Relaxed structures from a DFT study of Se on Ru's site at the I1 stacking fault on (0001) in Ru (P63/mmc)

They can include metastable forms and reference structures, such as a clean host or a free molecule. Learned potentials proposed many of the starting structures, and made any amorphous part.

A guest at one site (Ru131Se), relaxed in r2SCAN:
132
Lattice="8.1128 -4.6839 0 0 9.3679 0 -1.3521 0.7807 23.4827" pbc="T T T"
Ru 6.767 -3.907 2.106
Ru 2.709 -1.564 2.105
Ru 5.417 -1.566 2.106
Ru 1.357 0.778 2.118
Ru 4.061 0.778 2.105
Ru 6.767 0.778 2.111
Ru 0.006 3.119 2.106
Ru 2.711 3.12 2.104
Ru 5.412 3.119 2.106
Ru 1.357 5.464 2.106
Ru 4.062 5.461 2.111
Ru 0.006 7.803 2.104
Ru 4.061 -2.343 4.243
Ru 6.764 -2.344 4.248
Ru 0.005 -0.003 4.243
Ru 2.71 -0.003 4.241
Ru 5.412 -0.004 4.243
Ru 1.357 2.34 4.243
Ru 6.765 2.339 4.243
Ru 0.006 4.681 4.243
Ru 2.709 4.681 4.243
Ru 5.414 4.68 4.243
Ru 4.061 2.339 4.252
Ru 1.357 7.024 4.252
Ru 6.767 -3.906 6.373
Ru 2.71 -1.563 6.375
Ru 5.417 -1.566 6.377
Ru 1.358 0.777 6.379
Ru 4.061 0.776 6.375
Ru 6.765 0.778 6.372
Ru 0.005 3.119 6.373
Ru 2.706 3.119 6.373
Ru 5.409 3.117 6.377
Ru 1.357 5.467 6.377
Ru 4.061 5.462 6.372
Ru 0.004 7.807 6.373
Ru 4.062 -2.344 8.478
Ru 6.77 -2.347 8.491
Ru 2.714 -0.005 8.473
Ru 5.413 -0.004 8.478
Ru 4.055 2.338 8.49
Ru 6.764 2.339 8.476
Ru 1.356 2.352 8.474
Ru 0.005 4.681 8.476
Ru 2.709 4.683 8.476
Ru 5.414 4.681 8.476
Ru 1.355 7.029 8.49
Ru -0.006 9.36 8.474
Ru 5.409 -1.561 10.656
Se 1.352 0.781 10.656
Ru 4.154 0.783 10.659
Ru 6.76 0.779 10.656
Ru 5.409 3.123 10.656
Ru -0.047 3.208 10.654
Ru 2.756 3.212 10.656
Ru 1.352 5.465 10.656
Ru 4.058 5.467 10.656
Ru 6.663 5.463 10.654
Ru -0.052 7.717 10.656
Ru 2.751 7.721 10.659
Ru 5.404 -3.119 12.835
Ru 4.047 -0.775 12.822
Ru 6.756 -0.779 12.835
Ru -0.009 1.567 12.84
Ru 2.71 1.57 12.838
Ru 5.403 1.564 12.837
Ru 1.349 3.9 12.823
Ru 4.053 3.907 12.837
Ru 6.762 3.907 12.823
Ru -0.004 6.246 12.837
Ru 2.699 6.248 12.837
Ru 1.348 8.578 12.838
Ru 6.756 -3.899 14.938
Ru 2.699 -1.557 14.94
Ru 5.4 -1.557 14.936
Ru 1.346 0.784 14.933
Ru 4.05 0.783 14.94
Ru 6.756 0.783 14.941
Ru -0.006 3.124 14.938
Ru 2.7 3.122 14.94
Ru 5.408 3.128 14.936
Ru 1.347 5.462 14.936
Ru 4.052 5.468 14.941
Ru -0.002 7.81 14.94
Ru 5.405 -3.119 17.07
Ru 1.347 -0.778 17.07
Ru 4.053 -0.778 17.065
Ru 6.756 -0.78 17.07
Ru -0.005 1.564 17.071
Ru 2.7 1.564 17.07
Ru 5.403 1.565 17.07
Ru 1.348 3.906 17.061
Ru 4.052 3.906 17.069
Ru 6.756 3.906 17.061
Ru -0.004 6.248 17.069
Ru 2.698 6.248 17.07
Ru 6.756 -3.901 19.208
Ru 2.698 -1.558 19.207
Ru 5.4 -1.557 19.207
Ru 1.348 0.783 19.195
Ru 4.05 0.785 19.207
Ru 6.755 0.785 19.202
Ru -0.005 3.125 19.208
Ru 2.699 3.127 19.209
Ru 5.405 3.127 19.207
Ru 1.347 5.465 19.207
Ru 4.05 5.467 19.202
Ru -0.006 7.81 19.209
Ru 5.407 -3.122 21.332
Ru 1.35 -0.779 21.337
Ru 4.054 -0.78 21.335
Ru 6.76 -0.78 21.332
Ru 0 1.561 21.335
Ru 2.702 1.562 21.337
Ru 5.406 1.562 21.336
Ru 1.351 3.904 21.333
Ru 4.054 3.903 21.333
Ru 6.759 3.904 21.333
Ru -0.001 6.248 21.333
Ru 2.703 6.247 21.336
Ru 2.705 -1.562 23.464
Ru 5.41 -1.562 23.461
Ru -1.35 0.78 23.459
Ru 1.352 0.781 23.461
Ru 4.058 0.78 23.464
Ru 0.002 3.121 23.459
Ru 2.706 3.122 23.463
Ru 5.411 3.123 23.463
Ru -1.351 5.462 23.46
Ru 1.354 5.462 23.463
Ru 4.059 5.464 23.46
Ru 0.001 7.806 23.463

A guest at one site (Ru131Se), relaxed in r2SCAN:
132
Lattice="8.1128 -4.6839 0 0 9.3679 0 -1.3521 0.7807 23.4827" pbc="T T T"
Ru 6.77 -3.908 2.112
Ru 2.71 -1.564 2.1
Ru 5.415 -1.564 2.101
Ru 1.358 0.776 2.106
Ru 4.06 0.778 2.112
Ru 6.766 0.777 2.101
Ru 0.004 3.12 2.106
Ru 2.711 3.12 2.106
Ru 5.414 3.119 2.1
Ru 1.361 5.459 2.112
Ru 4.063 5.461 2.1
Ru 0.006 7.803 2.1
Ru 6.761 -2.347 4.232
Ru 2.713 -0.006 4.236
Ru 5.411 -0.001 4.244
Ru 4.067 2.337 4.236
Ru 6.765 2.34 4.237
Ru 0.004 4.687 4.232
Ru 2.709 4.685 4.233
Ru 5.415 4.682 4.245
Ru 1.357 7.022 4.245
Ru 4.06 7.023 4.237
Ru 0.001 9.363 4.233
Ru 1.359 2.338 4.258
Ru 1.353 0.764 6.349
Ru -0.007 3.127 6.34
Ru 2.719 3.131 6.349
Ru 6.769 -3.904 6.372
Ru 5.409 -1.564 6.367
Ru 4.056 0.781 6.371
Ru 6.763 0.781 6.367
Ru 5.418 3.12 6.369
Ru 1.357 5.458 6.372
Ru 4.063 5.466 6.367
Ru 0.002 7.8 6.367
Ru 2.711 7.8 6.369
Ru 6.724 -2.357 8.489
Ru 4.062 -2.344 8.484
Ru 2.741 -0.032 8.493
Ru 5.417 -0.005 8.477
Se 1.357 2.339 8.524
Ru 4.102 2.326 8.493
Ru 6.765 2.338 8.484
Ru -0.005 4.723 8.489
Ru 2.719 4.727 8.489
Ru 5.409 4.679 8.48
Ru 1.357 7.029 8.48
Ru -0.03 9.334 8.489
Ru 6.769 -3.9 10.654
Ru 5.416 -1.545 10.665
Ru 1.347 0.706 10.713
Ru 4.052 0.783 10.658
Ru 6.75 0.766 10.665
Ru 5.399 3.135 10.667
Ru -0.056 3.155 10.718
Ru 2.767 3.164 10.713
Ru 1.354 5.456 10.654
Ru 4.062 5.452 10.664
Ru 0.014 7.808 10.664
Ru 2.689 7.808 10.667
Ru 1.349 -0.778 12.813
Ru 4.054 -0.777 12.835
Ru 6.76 -0.78 12.812
Ru -0.006 1.56 12.833
Ru 2.702 1.563 12.831
Ru 5.405 1.561 12.835
Ru 1.35 3.909 12.833
Ru 4.053 3.905 12.813
Ru 6.757 3.906 12.836
Ru -0.002 6.25 12.835
Ru 2.7 6.247 12.836
Ru 5.403 6.245 12.835
Ru 6.759 -3.899 14.931
Ru 2.697 -1.558 14.938
Ru 5.406 -1.56 14.935
Ru 1.349 0.786 14.946
Ru 4.048 0.785 14.931
Ru 6.758 0.782 14.935
Ru -0.006 3.126 14.948
Ru 2.698 3.123 14.946
Ru 5.402 3.127 14.938
Ru 1.347 5.464 14.931
Ru 4.053 5.467 14.937
Ru -0.004 7.809 14.937
Ru 5.403 -3.12 17.072
Ru 4.053 -0.777 17.069
Ru 6.756 -0.778 17.066
Ru -0.007 1.563 17.071
Ru 2.701 1.563 17.074
Ru 5.404 1.562 17.069
Ru 1.347 3.908 17.071
Ru 4.052 3.907 17.064
Ru 6.755 3.907 17.069
Ru -0.005 6.249 17.072
Ru 2.698 6.249 17.069
Ru 1.347 8.589 17.064
Ru 2.698 -1.557 19.207
Ru 5.403 -1.558 19.205
Ru 1.346 0.784 19.206
Ru 4.049 0.785 19.2
Ru 6.755 0.784 19.205
Ru -0.006 3.126 19.211
Ru 2.698 3.126 19.206
Ru 5.402 3.126 19.207
Ru 1.347 5.47 19.201
Ru 4.051 5.468 19.206
Ru 6.754 5.467 19.201
Ru -0.006 7.81 19.206
Ru 5.408 -3.121 21.334
Ru 1.35 -0.779 21.33
Ru 4.055 -0.779 21.334
Ru 6.761 -0.781 21.327
Ru -0.003 1.561 21.331
Ru 2.703 1.562 21.335
Ru 5.406 1.562 21.334
Ru 1.351 3.906 21.331
Ru 4.054 3.904 21.33
Ru 6.759 3.906 21.334
Ru -0.001 6.245 21.334
Ru 2.701 6.246 21.334
Ru 2.706 -1.562 23.461
Ru 5.412 -1.563 23.456
Ru -1.351 0.782 23.455
Ru 1.354 0.78 23.458
Ru 4.055 0.781 23.457
Ru 0.002 3.122 23.473
Ru 2.705 3.122 23.458
Ru 5.41 3.122 23.461
Ru -1.349 5.462 23.456
Ru 1.352 5.463 23.455
Ru 4.06 5.464 23.458
Ru 0.002 7.804 23.458

A guest at one site (Ru131Se), relaxed in r2SCAN:
132
Lattice="8.1128 -4.6839 0 0 9.3679 0 -1.3521 0.7807 23.4827" pbc="T T T"
Ru 5.416 -1.565 2.103
Ru 1.359 0.777 2.121
Ru 4.067 0.778 2.101
Ru 6.768 0.776 2.096
Ru 0.004 3.123 2.101
Ru 2.714 3.123 2.098
Ru 5.414 3.118 2.104
Ru 1.359 5.462 2.104
Ru 4.064 5.461 2.096
Ru 6.762 5.461 2.101
Ru 0.004 7.798 2.098
Ru 2.712 7.799 2.101
Ru 4.067 -2.348 4.238
Ru 6.765 -2.345 4.24
Ru 2.722 -0.01 4.212
Ru 5.419 -0.006 4.238
Ru 4.062 2.34 4.24
Ru 6.762 2.335 4.237
Ru 1.361 2.353 4.21
Ru 0.006 4.686 4.236
Ru 2.711 4.686 4.237
Ru 5.41 4.678 4.236
Ru 1.357 7.022 4.24
Ru -0.005 9.355 4.21
Ru 5.41 -1.562 6.379
Se 1.352 0.781 6.401
Ru 4.107 0.789 6.379
Ru 6.766 0.777 6.382
Ru 5.419 3.122 6.378
Ru -0.026 3.151 6.377
Ru 2.743 3.151 6.378
Ru 1.358 5.456 6.378
Ru 4.063 5.462 6.382
Ru 6.723 5.473 6.377
Ru -0.006 7.759 6.378
Ru 2.723 7.759 6.379
Ru 4.066 -2.345 8.496
Ru 6.764 -2.344 8.492
Ru 2.72 -0.009 8.52
Ru 5.416 -0.007 8.496
Ru 4.062 2.341 8.49
Ru 6.76 2.338 8.495
Ru 1.359 2.357 8.52
Ru 0.006 4.687 8.495
Ru 2.707 4.686 8.495
Ru 5.409 4.678 8.495
Ru 1.355 7.022 8.49
Ru -0.01 9.354 8.52
Ru 1.349 0.783 10.628
Ru 2.717 -1.557 10.667
Ru 5.403 -1.558 10.659
Ru 4.059 0.767 10.667
Ru 6.761 0.783 10.67
Ru 0.01 3.135 10.669
Ru 2.695 3.133 10.668
Ru 5.414 3.127 10.656
Ru 6.755 5.45 10.669
Ru 1.351 5.457 10.656
Ru 4.055 5.463 10.67
Ru -0.014 7.809 10.668
Ru 5.405 -3.12 12.83
Ru 1.348 -0.777 12.833
Ru 4.053 -0.779 12.83
Ru 6.757 -0.779 12.83
Ru -0.005 1.564 12.833
Ru 2.699 1.563 12.833
Ru 5.401 1.566 12.831
Ru 1.349 3.907 12.831
Ru 4.053 3.904 12.83
Ru 6.757 3.904 12.831
Ru -0.002 6.248 12.83
Ru 2.697 6.249 12.831
Ru 6.757 -3.899 14.939
Ru 2.698 -1.558 14.939
Ru 5.406 -1.56 14.936
Ru 1.345 0.785 14.93
Ru 4.05 0.784 14.939
Ru 6.755 0.785 14.937
Ru -0.006 3.124 14.939
Ru 2.699 3.125 14.939
Ru 5.402 3.125 14.936
Ru 1.347 5.469 14.936
Ru 4.05 5.468 14.937
Ru -0.004 7.81 14.939
Ru 5.402 -3.119 17.066
Ru 1.346 -0.776 17.069
Ru 4.051 -0.778 17.065
Ru 6.755 -0.777 17.066
Ru -0.002 1.563 17.074
Ru 2.697 1.564 17.069
Ru 5.404 1.563 17.068
Ru 1.346 3.907 17.064
Ru 4.05 3.907 17.066
Ru 6.754 3.906 17.064
Ru -0.007 6.249 17.066
Ru 2.7 6.248 17.068
Ru 6.756 -3.899 19.203
Ru 2.697 -1.557 19.205
Ru 5.402 -1.558 19.203
Ru 1.346 0.784 19.2
Ru 4.049 0.785 19.205
Ru 6.755 0.784 19.205
Ru -0.006 3.125 19.203
Ru 2.699 3.126 19.205
Ru 5.402 3.126 19.203
Ru 1.345 5.469 19.203
Ru 4.05 5.468 19.205
Ru -0.006 7.81 19.205
Ru 5.407 -3.122 21.328
Ru 1.349 -0.778 21.329
Ru 4.056 -0.781 21.33
Ru 6.76 -0.779 21.328
Ru -0.001 1.562 21.342
Ru 2.7 1.563 21.329
Ru 5.406 1.563 21.334
Ru 1.351 3.904 21.328
Ru 4.052 3.904 21.331
Ru 6.759 3.904 21.328
Ru -0.003 6.248 21.331
Ru 2.702 6.247 21.334
Ru 2.706 -1.562 23.455
Ru 5.413 -1.564 23.462
Ru -1.35 0.781 23.458
Ru 1.353 0.78 23.459
Ru 4.058 0.78 23.455
Ru 0.001 3.121 23.458
Ru 2.705 3.119 23.464
Ru 5.41 3.121 23.455
Ru -1.35 5.463 23.455
Ru 1.354 5.464 23.455
Ru 4.059 5.463 23.455
Ru 0.004 7.808 23.464

A guest at one site (Ru131Se), relaxed in r2SCAN:
132
Lattice="8.1128 -4.6839 0 0 9.3679 0 -1.3521 0.7807 23.4827" pbc="T T T"
Ru 5.411 -1.563 2.107
Se 1.348 0.783 2.107
Ru 4.112 0.788 2.11
Ru 6.767 0.776 2.108
Ru 5.421 3.121 2.108
Ru -0.027 3.153 2.108
Ru 2.748 3.155 2.108
Ru 1.36 5.455 2.108
Ru 4.063 5.462 2.108
Ru 6.721 5.473 2.108
Ru -0.007 7.753 2.108
Ru 2.726 7.755 2.11
Ru 4.067 -2.347 4.259
Ru 6.768 -2.346 4.253
Ru 2.726 -0.013 4.284
Ru 5.418 -0.006 4.259
Ru 4.061 2.338 4.252
Ru 6.764 2.336 4.258
Ru 1.362 2.355 4.281
Ru 0.007 4.684 4.258
Ru 2.711 4.684 4.258
Ru 5.412 4.678 4.258
Ru 1.357 7.024 4.252
Ru -0.006 9.352 4.281
Ru 6.764 -3.904 6.388
Ru 5.416 -1.565 6.384
Ru 1.356 0.778 6.373
Ru 4.066 0.781 6.39
Ru 6.767 0.777 6.391
Ru 0.002 3.12 6.388
Ru 2.713 3.12 6.392
Ru 5.413 3.119 6.382
Ru 1.358 5.463 6.382
Ru 4.063 5.461 6.391
Ru 0.007 7.8 6.392
Ru 2.709 7.798 6.39
Ru 4.061 -2.343 8.492
Ru 6.767 -2.346 8.487
Ru 2.708 -0.002 8.49
Ru 5.412 -0.003 8.492
Ru 1.356 2.341 8.492
Ru 4.06 2.339 8.485
Ru 6.765 2.34 8.492
Ru 0.006 4.681 8.492
Ru 2.708 4.681 8.492
Ru 5.414 4.681 8.492
Ru 1.356 7.024 8.485
Ru 0.002 9.365 8.492
Ru 1.356 0.779 10.641
Ru 2.703 -1.557 10.664
Ru 5.412 -1.563 10.664
Ru 4.052 0.78 10.664
Ru 6.761 0.781 10.655
Ru 0.001 3.127 10.664
Ru 2.704 3.121 10.666
Ru 5.407 3.126 10.659
Ru 1.348 5.464 10.659
Ru 4.056 5.464 10.655
Ru 6.758 5.462 10.664
Ru 0.001 7.808 10.666
Ru 4.052 -0.778 12.825
Ru 6.756 -0.777 12.827
Ru -0.002 1.562 12.831
Ru 2.699 1.566 12.828
Ru 5.404 1.563 12.828
Ru 1.349 3.907 12.826
Ru 4.05 3.906 12.828
Ru 6.756 3.904 12.826
Ru -0.006 6.249 12.828
Ru 2.701 6.249 12.828
Ru 5.403 6.247 12.827
Ru 1.345 8.59 12.828
Ru 6.757 -3.899 14.93
Ru 2.697 -1.558 14.933
Ru 5.403 -1.558 14.932
Ru 1.345 0.785 14.928
Ru 4.05 0.785 14.933
Ru 6.755 0.784 14.932
Ru -0.006 3.124 14.93
Ru 2.698 3.125 14.934
Ru 5.402 3.125 14.932
Ru 1.347 5.469 14.932
Ru 4.051 5.468 14.932
Ru -0.005 7.811 14.934
Ru 5.403 -3.12 17.06
Ru 1.345 -0.775 17.061
Ru 4.053 -0.779 17.061
Ru 6.756 -0.778 17.06
Ru -0.005 1.564 17.078
Ru 2.696 1.565 17.061
Ru 5.402 1.564 17.066
Ru 1.347 3.907 17.058
Ru 4.048 3.907 17.062
Ru 6.755 3.906 17.058
Ru 2.699 6.249 17.066
Ru -0.007 6.251 17.062
Ru 6.754 -3.9 19.201
Ru 2.697 -1.557 19.198
Ru 5.403 -1.558 19.207
Ru 1.346 0.784 19.201
Ru 4.049 0.785 19.198
Ru 6.754 0.784 19.198
Ru -0.006 3.126 19.201
Ru 2.696 3.125 19.208
Ru 5.402 3.126 19.197
Ru 1.346 5.469 19.197
Ru 4.05 5.468 19.198
Ru -0.006 7.813 19.208
Ru 4.055 -0.78 21.33
Ru 6.756 -0.777 21.323
Ru -0.003 1.563 21.341
Ru 2.706 1.564 21.324
Ru 5.406 1.562 21.323
Ru 1.354 3.907 21.322
Ru 4.053 3.904 21.329
Ru 6.758 3.9 21.322
Ru -0.002 6.248 21.329
Ru 2.702 6.247 21.323
Ru 5.403 6.247 21.323
Ru 1.35 8.585 21.324
Ru 1.367 0.772 23.429
Ru 0.004 3.139 23.429
Ru 6.749 5.453 23.429
Ru 2.71 -1.564 23.451
Ru 5.411 -1.563 23.454
Ru 4.062 0.777 23.451
Ru 2.706 3.121 23.456
Ru 5.407 3.119 23.451
Ru -1.349 5.468 23.451
Ru 1.354 5.468 23.451
Ru 4.055 5.46 23.451
Ru 0.003 7.806 23.456

A guest at one site (Ru131Se), relaxed in r2SCAN:
132
Lattice="8.1128 -4.6839 0 0 9.3679 0 -1.3521 0.7807 23.4827" pbc="T T T"
Se 0.012 -0.007 0.013
Ru 6.753 -3.899 2.139
Ru 2.712 -1.566 2.114
Ru 5.412 -1.565 2.117
Ru 1.377 0.789 2.142
Ru 4.066 0.779 2.118
Ru 6.769 0.773 2.119
Ru 0.007 3.12 2.113
Ru 2.715 3.12 2.119
Ru 5.414 3.118 2.113
Ru 1.358 5.457 2.118
Ru 4.061 5.464 2.117
Ru 0.005 7.781 2.142
Ru 0.006 -0.003 4.235
Ru 4.061 -2.345 4.252
Ru 6.766 -2.342 4.256
Ru 2.715 -0.004 4.259
Ru 5.413 -0.003 4.257
Ru 1.358 2.343 4.259
Ru 4.063 2.339 4.251
Ru 6.763 2.336 4.259
Ru 0.006 4.68 4.251
Ru 2.709 4.681 4.257
Ru 5.411 4.679 4.256
Ru 1.361 7.019 4.259
Ru 6.766 -3.907 6.384
Ru 2.71 -1.565 6.381
Ru 5.414 -1.565 6.385
Ru 1.357 0.777 6.384
Ru 4.063 0.777 6.385
Ru 6.766 0.776 6.386
Ru 0.006 3.117 6.379
Ru 2.71 3.12 6.386
Ru 5.417 3.12 6.379
Ru 1.358 5.461 6.385
Ru 4.062 5.461 6.385
Ru 0.006 7.804 6.384
Ru 4.058 -2.343 8.49
Ru 6.766 -2.346 8.491
Ru 0.004 -0.002 8.479
Ru 2.709 -0.001 8.49
Ru 5.414 -0.003 8.488
Ru 1.356 2.341 8.491
Ru 4.063 2.34 8.489
Ru 6.764 2.34 8.491
Ru 0.005 4.679 8.489
Ru 2.71 4.681 8.488
Ru 5.415 4.681 8.491
Ru 1.356 7.022 8.49
Ru 6.763 -3.904 10.666
Ru 2.708 -1.563 10.657
Ru 5.407 -1.564 10.655
Ru 1.352 0.784 10.658
Ru 4.054 0.781 10.658
Ru 6.761 0.784 10.655
Ru 0.004 3.121 10.657
Ru 2.701 3.12 10.655
Ru 5.412 3.12 10.657
Ru 1.351 5.466 10.658
Ru 4.058 5.467 10.655
Ru -0.003 7.805 10.658
Ru 5.407 -3.122 12.823
Ru 1.347 -0.778 12.825
Ru 4.053 -0.778 12.826
Ru 6.756 -0.777 12.826
Ru -0.004 1.564 12.823
Ru 2.699 1.563 12.825
Ru 5.405 1.564 12.826
Ru 1.348 3.905 12.826
Ru 4.051 3.905 12.826
Ru 6.757 3.905 12.823
Ru -0.004 6.249 12.825
Ru 2.7 6.247 12.826
Ru 6.756 -3.901 14.941
Ru 2.696 -1.557 14.928
Ru 5.404 -1.559 14.926
Ru 1.346 0.784 14.928
Ru 4.052 0.783 14.932
Ru 6.756 0.782 14.93
Ru -0.007 3.126 14.928
Ru 2.701 3.126 14.93
Ru 5.402 3.127 14.928
Ru 1.348 5.467 14.932
Ru 4.052 5.467 14.926
Ru -0.006 7.811 14.928
Ru 5.402 -3.119 17.063
Ru 1.344 -0.776 17.066
Ru 4.051 -0.777 17.059
Ru 6.755 -0.78 17.068
Ru -0.005 1.565 17.062
Ru 2.697 1.565 17.06
Ru 5.403 1.564 17.058
Ru 1.347 3.907 17.058
Ru 4.053 3.908 17.068
Ru 6.756 3.906 17.062
Ru -0.007 6.25 17.06
Ru 2.699 6.248 17.059
Ru 6.754 -3.899 19.216
Ru 2.696 -1.556 19.2
Ru 5.401 -1.552 19.195
Ru 1.35 0.783 19.195
Ru 4.049 0.785 19.193
Ru 6.754 0.782 19.201
Ru -0.005 3.131 19.195
Ru 2.699 3.128 19.201
Ru 5.399 3.123 19.195
Ru 1.345 5.469 19.193
Ru 4.045 5.467 19.195
Ru -0.003 7.808 19.195
Ru 5.395 -3.115 21.3
Ru 1.348 -0.778 21.328
Ru 4.048 -0.776 21.323
Ru 6.759 -0.779 21.328
Ru 0.008 1.573 21.299
Ru 2.705 1.565 21.323
Ru 5.404 1.558 21.322
Ru 1.353 3.909 21.322
Ru 4.054 3.904 21.328
Ru 6.754 3.891 21.299
Ru -0.003 6.243 21.323
Ru 2.696 6.25 21.323
Ru 2.71 -1.565 23.461
Ru 5.397 -1.516 23.459
Ru 1.399 0.769 23.461
Ru 4.059 0.779 23.462
Ru 2.7 3.119 23.46
Ru 5.375 3.088 23.462
Ru 0.013 3.169 23.462
Ru -1.351 5.47 23.46
Ru 1.355 5.463 23.462
Ru 4.011 5.452 23.459
Ru 0.034 7.772 23.461
